Relaxed structures from a DFT study of CHF3 adsorbed on amorphous Al2O3 with 7.2 F per nm²

They can include metastable forms and reference structures, such as a clean host or a free molecule. Learned potentials proposed many of the starting structures, and made any amorphous part.

A slab (Al36CF11H7O53), relaxed in r2SCAN+rVV10 with the first 52 atoms held:
108
Lattice="10.3634 0 0 -0.0736 10.699 0 0 0 28" pbc="T T F"
H 0.559 4.656 5
H 9.607 0.713 5.199
H 5.632 10.403 5.731
O 0.467 5.129 5.829
O 9.748 10.666 5.761
H 9.216 6.821 6.071
O 5.081 10.394 6.52
H 5.85 3.325 6.611
H 1.074 0.032 6.696
O 8.667 6.339 6.703
O 9.895 2.857 6.856
O 7.309 9.059 6.923
O 7.394 1.112 7.008
O 5.21 2.731 7.013
O 2.407 3.369 7.13
Al 9.449 4.684 7.081
Al 1.776 5.05 7.104
O 2.843 6.349 7.106
Al 8.641 10.293 7.097
O 1.708 0.529 7.281
Al 1.059 2.227 7.485
Al 5.694 1.061 7.626
O 7.882 4.029 7.639
O 9.609 8.793 7.656
Al 8.473 2.212 7.85
Al 5.698 9.097 7.78
Al 8.071 7.673 7.858
O 3.776 9.044 8.201
Al 3.864 3.176 8.336
O 0.419 4.942 8.326
O 9.387 0.712 8.424
Al 3.141 7.388 8.432
O 4.031 1.361 8.509
O 6.329 7.542 8.528
Al 2.936 10.63 8.5
O 5.972 10.427 8.972
Al 6.879 4.149 9.114
O 0.801 2.328 9.245
O 5.134 4.168 9.174
Al 10.305 8.272 9.16
O 1.593 7.613 9.329
O 9.011 7.104 9.36
O 7.605 2.534 9.503
O 2.728 4.054 9.619
Al 0.226 0.58 9.739
O 4.096 6.629 9.674
Al 0.954 4.024 9.782
O 1.936 10.629 9.955
O 7.274 5.504 10.122
Al 5.875 6.843 10.183
O 9.971 9.604 10.252
Al 4.009 4.947 10.604
Al 8.879 5.941 10.706
Al 5.889 10.096 10.68
O 10.067 4.604 10.891
Al 8.131 1.842 11.046
Al 1.99 7.237 11.041
O 9.81 1.267 11.228
O 6.341 8.38 11.204
O 7.013 0.561 11.469
O 2.483 5.627 11.53
O 5.215 5.717 11.643
O 0.304 7.43 11.651
Al 2.6 10.427 11.687
O 4.457 10.551 11.657
Al 10.075 9.137 11.901
O 2.768 8.526 11.98
O 8.051 3.24 12.116
O 2.296 1.425 12.329
O 5.218 2.493 12.301
O 8.613 5.897 12.533
O 0.9 10.176 12.589
Al 9.556 4.271 12.717
Al 0.447 1.195 12.754
Al 5.743 0.692 12.938
F 0.421 2.997 12.938
Al 7.053 8.492 12.941
O 8.838 8.509 12.939
Al 3.614 2.327 13.052
Al 6.632 3.164 13.199
Al 2.266 5.222 13.271
Al 9.977 6.957 13.346
Al 5.138 5.952 13.379
O 0.554 5.427 13.472
O 3.222 3.876 13.584
Al 2.766 8.138 13.723
O 6.593 9.993 13.679
O 6.491 7.063 13.801
O 3.473 6.52 13.854
O 9.512 1.156 14.043
O 6.18 4.65 13.996
F 4.269 1.029 14.056
O 6.818 1.678 14.077
F 1.063 7.872 14.15
Al 7.677 5.644 14.278
O 8.716 4.088 14.409
F 3.432 9.308 14.648
Al 7.91 0.393 14.671
F 9.014 6.735 14.851
Al 9.403 2.615 15.147
F 8.204 9.837 15.73
F 0.501 2.933 15.844
F 8.289 1.738 16.126
F 7.13 5.883 16.208
H 7.422 7.934 16.277
F 5.548 7.317 16.705
C 6.852 7.169 16.807
F 7.197 7.03 18.064

A slab (Al36CF11H7O53), relaxed in r2SCAN+rVV10 with the first 52 atoms held:
108
Lattice="10.3634 0 0 -0.0736 10.699 0 0 0 28" pbc="T T F"
H 0.559 4.656 5
H 9.607 0.713 5.199
H 5.632 10.403 5.731
O 0.467 5.129 5.829
O 9.748 10.666 5.761
H 9.216 6.821 6.071
O 5.081 10.394 6.52
H 5.85 3.325 6.611
H 1.074 0.032 6.696
O 8.667 6.339 6.703
O 9.895 2.857 6.856
O 7.309 9.059 6.923
O 7.394 1.112 7.008
O 5.21 2.731 7.013
O 2.407 3.369 7.13
Al 9.449 4.684 7.081
Al 1.776 5.05 7.104
O 2.843 6.349 7.106
Al 8.641 10.293 7.097
O 1.708 0.529 7.281
Al 1.059 2.227 7.485
Al 5.694 1.061 7.626
O 7.882 4.029 7.639
O 9.609 8.793 7.656
Al 8.473 2.212 7.85
Al 5.698 9.097 7.78
Al 8.071 7.673 7.858
O 3.776 9.044 8.201
Al 3.864 3.176 8.336
O 0.419 4.942 8.326
O 9.387 0.712 8.424
Al 3.141 7.388 8.432
O 4.031 1.361 8.509
O 6.329 7.542 8.528
Al 2.936 10.63 8.5
O 5.972 10.427 8.972
Al 6.879 4.149 9.114
O 0.801 2.328 9.245
O 5.134 4.168 9.174
Al 10.305 8.272 9.16
O 1.593 7.613 9.329
O 9.011 7.104 9.36
O 7.605 2.534 9.503
O 2.728 4.054 9.619
Al 0.226 0.58 9.739
O 4.096 6.629 9.674
Al 0.954 4.024 9.782
O 1.936 10.629 9.955
O 7.274 5.504 10.122
Al 5.875 6.843 10.183
O 9.971 9.604 10.252
Al 4.009 4.947 10.604
Al 8.879 5.941 10.705
Al 5.889 10.096 10.68
O 10.067 4.604 10.891
Al 8.132 1.842 11.046
Al 1.99 7.237 11.041
O 9.811 1.267 11.228
O 6.341 8.38 11.204
O 7.013 0.561 11.469
O 2.483 5.627 11.53
O 5.216 5.717 11.643
O 0.305 7.43 11.651
Al 2.6 10.427 11.687
O 4.458 10.55 11.657
Al 10.076 9.137 11.901
O 2.769 8.526 11.98
O 8.051 3.24 12.116
O 2.297 1.425 12.329
O 5.218 2.492 12.301
O 8.613 5.897 12.533
O 0.9 10.176 12.589
Al 9.556 4.271 12.716
Al 0.447 1.195 12.754
Al 5.744 0.692 12.938
F 0.422 2.997 12.938
Al 7.054 8.492 12.941
O 8.838 8.508 12.939
Al 3.615 2.326 13.051
Al 6.633 3.163 13.198
Al 2.266 5.222 13.27
Al 9.977 6.957 13.345
Al 5.138 5.952 13.379
O 0.554 5.427 13.471
O 3.222 3.876 13.584
Al 2.767 8.138 13.723
O 6.594 9.993 13.68
O 6.492 7.063 13.802
O 3.474 6.52 13.854
O 9.512 1.156 14.042
O 6.18 4.65 13.996
F 4.27 1.029 14.056
O 6.819 1.678 14.077
F 1.064 7.872 14.15
Al 7.678 5.643 14.278
O 8.717 4.088 14.409
F 3.432 9.308 14.648
Al 7.911 0.393 14.67
F 9.015 6.734 14.851
Al 9.403 2.615 15.146
F 8.207 9.837 15.729
F 0.501 2.933 15.845
F 8.29 1.738 16.125
F 7.133 5.879 16.209
H 7.448 7.927 16.287
F 5.571 7.327 16.725
C 6.873 7.165 16.817
F 7.226 7.014 18.07

A slab (Al36CF11H7O53), relaxed in r2SCAN+rVV10 with the first 52 atoms held:
108
Lattice="10.3634 0 0 -0.0736 10.699 0 0 0 28" pbc="T T F"
H 0.559 4.656 5
H 9.607 0.713 5.199
H 5.632 10.403 5.731
O 0.467 5.129 5.829
O 9.748 10.666 5.761
H 9.216 6.821 6.071
O 5.081 10.394 6.52
H 5.85 3.325 6.611
H 1.074 0.032 6.696
O 8.667 6.339 6.703
O 9.895 2.857 6.856
O 7.309 9.059 6.923
O 7.394 1.112 7.008
O 5.21 2.731 7.013
O 2.407 3.369 7.13
Al 9.449 4.684 7.081
Al 1.776 5.05 7.104
O 2.843 6.349 7.106
Al 8.641 10.293 7.097
O 1.708 0.529 7.281
Al 1.059 2.227 7.485
Al 5.694 1.061 7.626
O 7.882 4.029 7.639
O 9.609 8.793 7.656
Al 8.473 2.212 7.85
Al 5.698 9.097 7.78
Al 8.071 7.673 7.858
O 3.776 9.044 8.201
Al 3.864 3.176 8.336
O 0.419 4.942 8.326
O 9.387 0.712 8.424
Al 3.141 7.388 8.432
O 4.031 1.361 8.509
O 6.329 7.542 8.528
Al 2.936 10.63 8.5
O 5.972 10.427 8.972
Al 6.879 4.149 9.114
O 0.801 2.328 9.245
O 5.134 4.168 9.174
Al 10.305 8.272 9.16
O 1.593 7.613 9.329
O 9.011 7.104 9.36
O 7.605 2.534 9.503
O 2.728 4.054 9.619
Al 0.226 0.58 9.739
O 4.096 6.629 9.674
Al 0.954 4.024 9.782
O 1.936 10.629 9.955
O 7.274 5.504 10.122
Al 5.875 6.843 10.183
O 9.971 9.604 10.252
Al 4.009 4.947 10.604
Al 8.879 5.941 10.706
Al 5.889 10.096 10.68
O 10.067 4.604 10.891
Al 8.132 1.842 11.045
Al 1.99 7.237 11.04
O 9.81 1.267 11.227
O 6.341 8.38 11.204
O 7.013 0.561 11.468
O 2.483 5.627 11.529
O 5.216 5.718 11.642
O 0.305 7.431 11.65
Al 2.6 10.427 11.686
O 4.458 10.551 11.657
Al 10.075 9.137 11.901
O 2.769 8.526 11.978
O 8.051 3.24 12.115
O 2.297 1.426 12.327
O 5.218 2.494 12.298
O 8.612 5.898 12.533
O 0.901 10.176 12.588
Al 9.556 4.271 12.716
Al 0.448 1.195 12.753
Al 5.744 0.693 12.936
F 0.422 2.997 12.937
Al 7.053 8.492 12.941
O 8.838 8.508 12.938
Al 3.615 2.327 13.049
Al 6.633 3.165 13.197
Al 2.266 5.223 13.27
Al 9.977 6.957 13.344
Al 5.139 5.953 13.378
O 0.554 5.427 13.47
O 3.223 3.877 13.582
Al 2.766 8.139 13.721
O 6.594 9.994 13.679
O 6.489 7.065 13.806
O 3.474 6.521 13.853
O 9.513 1.156 14.041
O 6.181 4.651 13.996
F 4.27 1.031 14.054
O 6.819 1.679 14.075
F 1.064 7.873 14.149
Al 7.677 5.644 14.282
O 8.718 4.088 14.407
F 3.434 9.309 14.644
Al 7.911 0.395 14.669
F 9.018 6.734 14.852
Al 9.405 2.615 15.145
F 8.208 9.837 15.726
F 0.502 2.934 15.844
F 8.29 1.738 16.123
F 7.133 5.873 16.203
H 7.435 7.928 16.235
C 7.103 7.139 16.911
F 5.854 7.265 17.298
F 7.89 6.968 17.943

A slab (Al36CF11H7O53), relaxed in r2SCAN+rVV10 with the first 52 atoms held:
108
Lattice="10.3634 0 0 -0.0736 10.699 0 0 0 28" pbc="T T F"
H 0.559 4.656 5
H 9.607 0.713 5.199
H 5.632 10.403 5.731
O 0.467 5.129 5.829
O 9.748 10.666 5.761
H 9.216 6.821 6.071
O 5.081 10.394 6.52
H 5.85 3.325 6.611
H 1.074 0.032 6.696
O 8.667 6.339 6.703
O 9.895 2.857 6.856
O 7.309 9.059 6.923
O 7.394 1.112 7.008
O 5.21 2.731 7.013
O 2.407 3.369 7.13
Al 9.449 4.684 7.081
Al 1.776 5.05 7.104
O 2.843 6.349 7.106
Al 8.641 10.293 7.097
O 1.708 0.529 7.281
Al 1.059 2.227 7.485
Al 5.694 1.061 7.626
O 7.882 4.029 7.639
O 9.609 8.793 7.656
Al 8.473 2.212 7.85
Al 5.698 9.097 7.78
Al 8.071 7.673 7.858
O 3.776 9.044 8.201
Al 3.864 3.176 8.336
O 0.419 4.942 8.326
O 9.387 0.712 8.424
Al 3.141 7.388 8.432
O 4.031 1.361 8.509
O 6.329 7.542 8.528
Al 2.936 10.63 8.5
O 5.972 10.427 8.972
Al 6.879 4.149 9.114
O 0.801 2.328 9.245
O 5.134 4.168 9.174
Al 10.305 8.272 9.16
O 1.593 7.613 9.329
O 9.011 7.104 9.36
O 7.605 2.534 9.503
O 2.728 4.054 9.619
Al 0.226 0.58 9.739
O 4.096 6.629 9.674
Al 0.954 4.024 9.782
O 1.936 10.629 9.955
O 7.274 5.504 10.122
Al 5.875 6.843 10.183
O 9.971 9.604 10.252
Al 4.009 4.947 10.604
Al 8.883 5.942 10.69
Al 5.887 10.095 10.683
O 10.063 4.602 10.88
Al 8.127 1.842 11.044
Al 1.983 7.224 11.046
O 9.807 1.27 11.223
O 6.341 8.38 11.21
O 7.005 0.567 11.47
O 2.482 5.615 11.548
O 5.218 5.705 11.648
O 0.297 7.425 11.653
Al 2.597 10.424 11.686
O 4.455 10.553 11.661
Al 10.072 9.131 11.902
O 2.756 8.527 11.972
O 8.043 3.248 12.105
O 2.296 1.424 12.324
O 5.21 2.51 12.302
O 8.61 5.898 12.506
O 0.893 10.178 12.588
Al 0.446 1.197 12.746
Al 9.573 4.264 12.692
Al 5.737 0.694 12.941
F 0.442 3.004 12.911
O 8.838 8.498 12.947
Al 3.607 2.336 13.046
Al 7.05 8.499 12.961
Al 6.631 3.163 13.2
Al 2.256 5.232 13.313
Al 5.125 5.955 13.385
Al 9.967 6.966 13.369
O 0.533 5.431 13.454
O 3.198 3.868 13.626
Al 2.754 8.151 13.718
O 6.586 10 13.682
O 3.477 6.544 13.83
O 6.49 7.049 13.786
O 9.51 1.186 14.023
O 6.184 4.655 14.015
F 4.266 1.05 14.061
O 6.815 1.68 14.074
Al 7.689 5.643 14.125
F 1.052 7.866 14.158
O 8.714 4.089 14.374
F 3.395 9.35 14.621
Al 7.918 0.398 14.666
F 8.937 6.685 14.862
Al 9.395 2.627 15.131
F 8.306 9.861 15.679
F 0.506 2.932 15.826
F 2.031 5.372 15.897
F 8.287 1.77 16.12
H 2.657 3.521 16.361
F 4.098 4.932 16.419
C 2.827 4.557 16.643
F 2.541 4.782 17.919
